Relaxed structures from a DFT study of these cases:
- tricarbonyl(trimethylenemethane)ruthenium adsorbed on a full inhibitor layer of acetic acid (bound by AcOH → C2H3O2* + ½ H2; 7.4 per nm²) on bare W(110)
- the reaction [C2H3O2]* + Ru(tmm)(CO)3 → [C2H3O2]Ru(tmm)(CO)2* + CO (Ru(tmm)(CO)3 = tricarbonyl(trimethylenemethane)ruthenium) at a full inhibitor layer of acetic acid (bound by AcOH → C2H3O2* + ½ H2; 7.4 per nm²) on bare W(110)
- the reaction Ru(tmm)(CO)3 → C7H5O3Ru* + H* (by C-H scission; Ru(tmm)(CO)3 = tricarbonyl(trimethylenemethane)ruthenium) at a full inhibitor layer of acetic acid (bound by AcOH → C2H3O2* + ½ H2; 7.4 per nm²) on bare W(110)
- the reaction Ru(tmm)(CO)3 → Ru(tmm)(CO)2* + CO* (Ru(tmm)(CO)3 = tricarbonyl(trimethylenemethane)ruthenium) at a full inhibitor layer of acetic acid (bound by AcOH → C2H3O2* + ½ H2; 7.4 per nm²) on bare W(110)
- tricarbonyl(trimethylenemethane)ruthenium adsorbed on a full inhibitor layer of acetic acid (bound by AcOH → C2H3O2* + ½ H2; 7.4 per nm²), less one molecule per cell, on bare W(110)
- the reaction Ru(tmm)(CO)3 → Ru(tmm)(CO)2* + CO* (Ru(tmm)(CO)3 = tricarbonyl(trimethylenemethane)ruthenium) at a full inhibitor layer of acetic acid (bound by AcOH → C2H3O2* + ½ H2; 7.4 per nm²), less one molecule per cell, on bare W(110)
- the reaction [C2H3O2]* + Ru(tmm)(CO)3 → [C2H3O2]Ru(tmm)(CO)2* + CO (Ru(tmm)(CO)3 = tricarbonyl(trimethylenemethane)ruthenium) at a full inhibitor layer of acetic acid (bound by AcOH → C2H3O2* + ½ H2; 7.4 per nm²), less one molecule per cell, on bare W(110)
- the reaction Ru(tmm)(CO)3 → C7H5O3Ru* + H* (by C-H scission; Ru(tmm)(CO)3 = tricarbonyl(trimethylenemethane)ruthenium) at a full inhibitor layer of acetic acid (bound by AcOH → C2H3O2* + ½ H2; 7.4 per nm²), less one molecule per cell, on bare W(110)

They can include metastable forms and reference structures, such as a clean host or a free molecule. Learned potentials proposed many of the starting structures, and made any amorphous part.

A slab (C27H36O23RuW84), relaxed in r2SCAN+rVV10 with the first 42 atoms held:
171
Lattice="12.9382 0 0 -5.9863 11.47 0 0 0 30" pbc="T T F"
W 3.862 0.273 6
W 11.586 0.819 6
W 6.373 1.365 6
W 1.159 1.912 6
W 8.883 2.458 6
W 3.669 3.004 6
W -1.545 3.55 6
W 6.179 4.096 6
W 0.965 4.643 6
W 8.69 5.189 6
W 3.476 5.735 6
W -1.738 6.281 6
W 5.986 6.827 6
W 0.772 7.374 6
W 8.497 7.92 6
W 3.283 8.466 6
W -1.931 9.012 6
W 5.793 9.558 6
W 0.579 10.104 6
W -4.635 10.651 6
W 3.09 11.197 6
W 0 0 8.235
W 7.724 0.546 8.235
W 2.51 1.092 8.235
W 10.235 1.639 8.235
W 5.021 2.185 8.235
W -0.193 2.731 8.235
W 7.531 3.277 8.235
W 2.317 3.823 8.235
W 10.042 4.37 8.235
W 4.828 4.916 8.235
W -0.386 5.462 8.235
W 7.338 6.008 8.235
W 2.124 6.554 8.235
W -3.09 7.101 8.235
W 4.635 7.647 8.235
W -0.579 8.193 8.235
W 7.145 8.739 8.235
W 1.931 9.285 8.235
W -3.283 9.832 8.235
W 4.441 10.378 8.235
W -0.772 10.924 8.235
W 3.861 0.274 10.472
W 11.588 0.813 10.465
W 6.373 1.368 10.485
W 1.158 1.916 10.467
W 8.884 2.457 10.461
W 3.675 3.012 10.477
W -1.557 3.552 10.458
W 6.169 4.094 10.488
W 0.969 4.639 10.47
W 8.674 5.196 10.466
W 3.469 5.712 10.465
W -1.735 6.287 10.463
W 5.966 6.807 10.456
W 0.773 7.366 10.478
W 8.495 7.925 10.462
W 3.284 8.457 10.462
W -1.928 9.014 10.453
W 5.81 9.575 10.454
W 0.58 10.106 10.462
W -4.616 10.669 10.454
W 3.095 11.194 10.455
W 4.66 7.651 12.544
W 7.145 8.752 12.545
W -0.209 2.723 12.639
W 1.966 9.261 12.647
W 7.739 0.53 12.678
W 2.532 1.077 12.676
W 10.204 1.644 12.672
W 5.027 2.19 12.699
W 7.522 3.29 12.667
W 2.298 3.838 12.703
W 10.035 4.366 12.658
W -0.398 5.475 12.67
W 7.334 6.02 12.692
W 2.142 6.54 12.685
W -3.099 7.122 12.663
W -0.579 8.186 12.686
W -3.295 9.829 12.688
W 4.456 10.37 12.691
W -0.747 10.892 12.661
W 6.941 11.466 12.68
W 4.812 4.952 12.791
O 10.203 1.907 14.741
O -0.107 2.799 14.705
O 7.364 3.165 14.724
O 1.943 3.64 14.74
O 10.012 4.128 14.726
O -0.405 5.694 14.744
O 7.591 6.261 14.741
O -3.251 6.997 14.723
O 2.047 9.066 14.708
O -0.527 10.915 14.727
O 7.52 0.294 14.758
O 2.531 0.824 14.754
O 5.316 2.29 14.775
O 4.917 5.181 14.832
O 2.365 6.865 14.771
O -0.601 7.912 14.756
O -3.284 10.071 14.76
O 4.638 10.52 14.76
O 6.726 11.296 14.758
C 10.098 3.02 15.336
C 0.922 3.186 15.331
C 8.628 6.668 15.341
C 2.353 8.007 15.33
C 0.541 11.225 15.335
C 6.366 2.707 15.352
C -0.557 6.797 15.352
C 5.667 10.942 15.363
C -3.339 11.185 15.359
H 3.667 3.376 16.123
C 4.793 5.192 16.109
C 3.795 4.27 16.722
H 2.848 4.812 16.719
C 2.792 8.12 16.749
C 6.476 2.664 16.838
C 0.89 3.085 16.824
C 10.077 3.052 16.829
C -0.673 6.757 16.841
C 8.599 6.821 16.822
C 0.612 10.895 16.791
O 5.451 5.965 16.852
H 3.756 7.62 16.863
H 0.486 9.816 16.893
C 5.67 10.96 16.852
C -3.279 11.2 16.852
H 2.883 9.164 17.033
H 7.361 2.089 17.111
H 0.044 2.474 17.125
H -1.385 5.981 17.122
H -3.994 7.825 17.08
H 12.149 0.389 17.219
H 3.288 0.589 17.189
H 10.029 2.049 17.246
H 1.815 2.653 17.2
H 9.22 3.637 17.164
H 10.977 3.556 17.187
H 6.614 3.681 17.212
H 7.597 6.646 17.201
H -0.997 7.72 17.23
H 6.237 10.101 17.216
H -2.842 10.275 17.223
H 4.658 10.893 17.245
H 1.567 11.197 17.215
H 5.589 2.227 17.286
H 0.785 4.079 17.266
H 9.295 6.114 17.277
H 0.289 6.489 17.285
H -4.291 11.301 17.251
H -0.208 11.37 17.33
H 2.091 7.62 17.418
H 4.065 4.053 17.753
H 7.822 4.719 18.928
Ru 5.314 6.124 19.128
C 5.66 7.965 19.144
H 5.83 3.265 19.238
C 3.455 6.236 19.301
O 5.889 9.072 19.386
O 2.324 6.241 19.546
C 7.397 5.41 19.648
C 8.177 1.292 19.744
C 5.441 4.001 19.928
H 8.062 6.183 20.013
O 7.458 0.894 20.513
H 4.578 3.698 20.509
C 6.341 4.952 20.49
C 5.693 5.985 21.252
H 6.295 6.795 21.647
H 4.827 5.72 21.847

A slab (C26H36O22RuW84), relaxed in r2SCAN+rVV10 with the first 42 atoms held:
169
Lattice="12.9382 0 0 -5.9863 11.47 0 0 0 30" pbc="T T F"
W 3.862 0.273 6
W 11.586 0.819 6
W 6.373 1.365 6
W 1.159 1.912 6
W 8.883 2.458 6
W 3.669 3.004 6
W -1.545 3.55 6
W 6.179 4.096 6
W 0.965 4.643 6
W 8.69 5.189 6
W 3.476 5.735 6
W -1.738 6.281 6
W 5.986 6.827 6
W 0.772 7.374 6
W 8.497 7.92 6
W 3.283 8.466 6
W -1.931 9.012 6
W 5.793 9.558 6
W 0.579 10.104 6
W -4.635 10.651 6
W 3.09 11.197 6
W 0 0 8.235
W 7.724 0.546 8.235
W 2.51 1.092 8.235
W 10.235 1.639 8.235
W 5.021 2.185 8.235
W -0.193 2.731 8.235
W 7.531 3.277 8.235
W 2.317 3.823 8.235
W 10.042 4.37 8.235
W 4.828 4.916 8.235
W -0.386 5.462 8.235
W 7.338 6.008 8.235
W 2.124 6.554 8.235
W -3.09 7.101 8.235
W 4.635 7.647 8.235
W -0.579 8.193 8.235
W 7.145 8.739 8.235
W 1.931 9.285 8.235
W -3.283 9.832 8.235
W 4.441 10.378 8.235
W -0.772 10.924 8.235
W 3.861 0.274 10.471
W 11.588 0.813 10.465
W 6.373 1.368 10.486
W 1.158 1.916 10.466
W 8.884 2.458 10.462
W 3.675 3.013 10.478
W -1.557 3.553 10.459
W 6.169 4.094 10.488
W 0.969 4.639 10.471
W 8.674 5.195 10.467
W 3.469 5.712 10.465
W -1.735 6.287 10.463
W 5.966 6.807 10.456
W 0.773 7.366 10.477
W 8.495 7.925 10.461
W 3.284 8.457 10.462
W -1.928 9.014 10.453
W 5.81 9.575 10.454
W 0.581 10.106 10.462
W -4.617 10.67 10.453
W 3.095 11.194 10.455
W 4.66 7.651 12.544
W 7.145 8.752 12.544
W -0.208 2.722 12.639
W 1.966 9.262 12.648
W 7.739 0.53 12.68
W 2.532 1.078 12.676
W 10.205 1.644 12.672
W 5.028 2.192 12.7
W 7.522 3.29 12.668
W 2.299 3.839 12.704
W 10.035 4.366 12.659
W -0.399 5.475 12.671
W 7.334 6.02 12.692
W 2.141 6.541 12.683
W -3.1 7.122 12.662
W -0.58 8.187 12.684
W -3.295 9.83 12.687
W 4.457 10.37 12.69
W -0.747 10.893 12.66
W 6.942 11.466 12.679
W 4.813 4.953 12.793
O 10.208 1.905 14.741
O -0.105 2.799 14.704
O 7.367 3.166 14.727
O 1.944 3.638 14.742
O 10.017 4.126 14.73
O -0.406 5.697 14.746
O 7.59 6.26 14.743
O -3.254 7.001 14.723
O 2.044 9.064 14.711
O -0.53 10.918 14.724
O 7.517 0.294 14.759
O 2.532 0.824 14.754
O 5.318 2.294 14.779
O 4.916 5.191 14.835
O 2.356 6.862 14.766
O -0.602 7.916 14.753
O -3.283 10.071 14.758
O 4.643 10.511 14.759
O 6.732 11.288 14.757
C 10.112 3.018 15.336
C 0.924 3.183 15.332
C 8.628 6.667 15.341
C 2.339 8.002 15.33
C 0.536 11.229 15.335
C 6.367 2.712 15.355
C -0.558 6.802 15.352
C 5.678 10.919 15.362
C -3.337 11.184 15.357
H 3.68 3.379 16.123
C 4.786 5.207 16.112
C 3.798 4.273 16.723
H 2.846 4.805 16.722
C 6.474 2.68 16.842
C 10.106 3.048 16.83
C 0.892 3.074 16.823
C -0.68 6.767 16.841
C 8.608 6.792 16.824
H 3.794 7.725 16.828
C 2.769 8.097 16.752
C 0.595 10.908 16.793
O 5.428 5.993 16.856
H 0.458 9.831 16.899
C 5.695 10.894 16.851
C -3.276 11.197 16.85
H 7.349 2.094 17.122
H 0.042 2.466 17.122
H -1.456 6.051 17.115
H -3.82 7.709 17.12
H 2.728 9.124 17.1
H 12.171 0.314 17.243
H 3.275 0.595 17.19
H 10.141 2.042 17.243
H 1.815 2.634 17.196
H 9.207 3.561 17.174
H 10.966 3.621 17.181
H 6.624 3.698 17.208
H 7.586 6.766 17.192
H -0.932 7.75 17.232
H 6.275 10.028 17.18
H -2.823 10.278 17.218
H 1.547 11.205 17.226
H 5.582 2.258 17.294
H 0.793 4.065 17.272
H 9.158 5.954 17.259
H 0.254 6.422 17.289
H 4.689 10.802 17.251
H -4.29 11.276 17.25
H -0.227 11.392 17.321
H 2.155 7.462 17.388
H 4.07 4.057 17.754
H 7.827 4.87 18.964
Ru 5.259 6.159 19.132
C 5.499 8.018 19.163
H 5.916 3.325 19.266
C 3.396 6.178 19.293
O 5.647 9.133 19.426
O 2.265 6.128 19.531
C 7.368 5.547 19.675
C 5.482 4.047 19.943
H 7.996 6.349 20.042
H 4.626 3.708 20.516
C 6.327 5.044 20.51
C 5.622 6.047 21.261
H 6.181 6.887 21.656
H 4.765 5.743 21.849
